Relaxed crystal structures

Rb2NiAs2 (Cmcm), relaxed in r2SCANh:
{"group": "Cmcm", "cell": {"a": 6.887, "b": 14.18, "c": 5.932}, "sites": [["Rb", "4c", 0, 0.2082, 0.25], ["Rb", "4c", 0, 0.5926, 0.25], ["Ni", "4a", 0, 0, 0], ["As", "8g", 0.1745, 0.904, 0.25]]}

TbNiSb (F-43m), relaxed in r2SCAN:
{"group": "F-43m", "cell": {"a": 6.333}, "sites": [["Tb", "4a", 0, 0, 0], ["Ni", "4c", 0.25, 0.25, 0.25], ["Sb", "4b", 0.5, 0.5, 0.5]]}
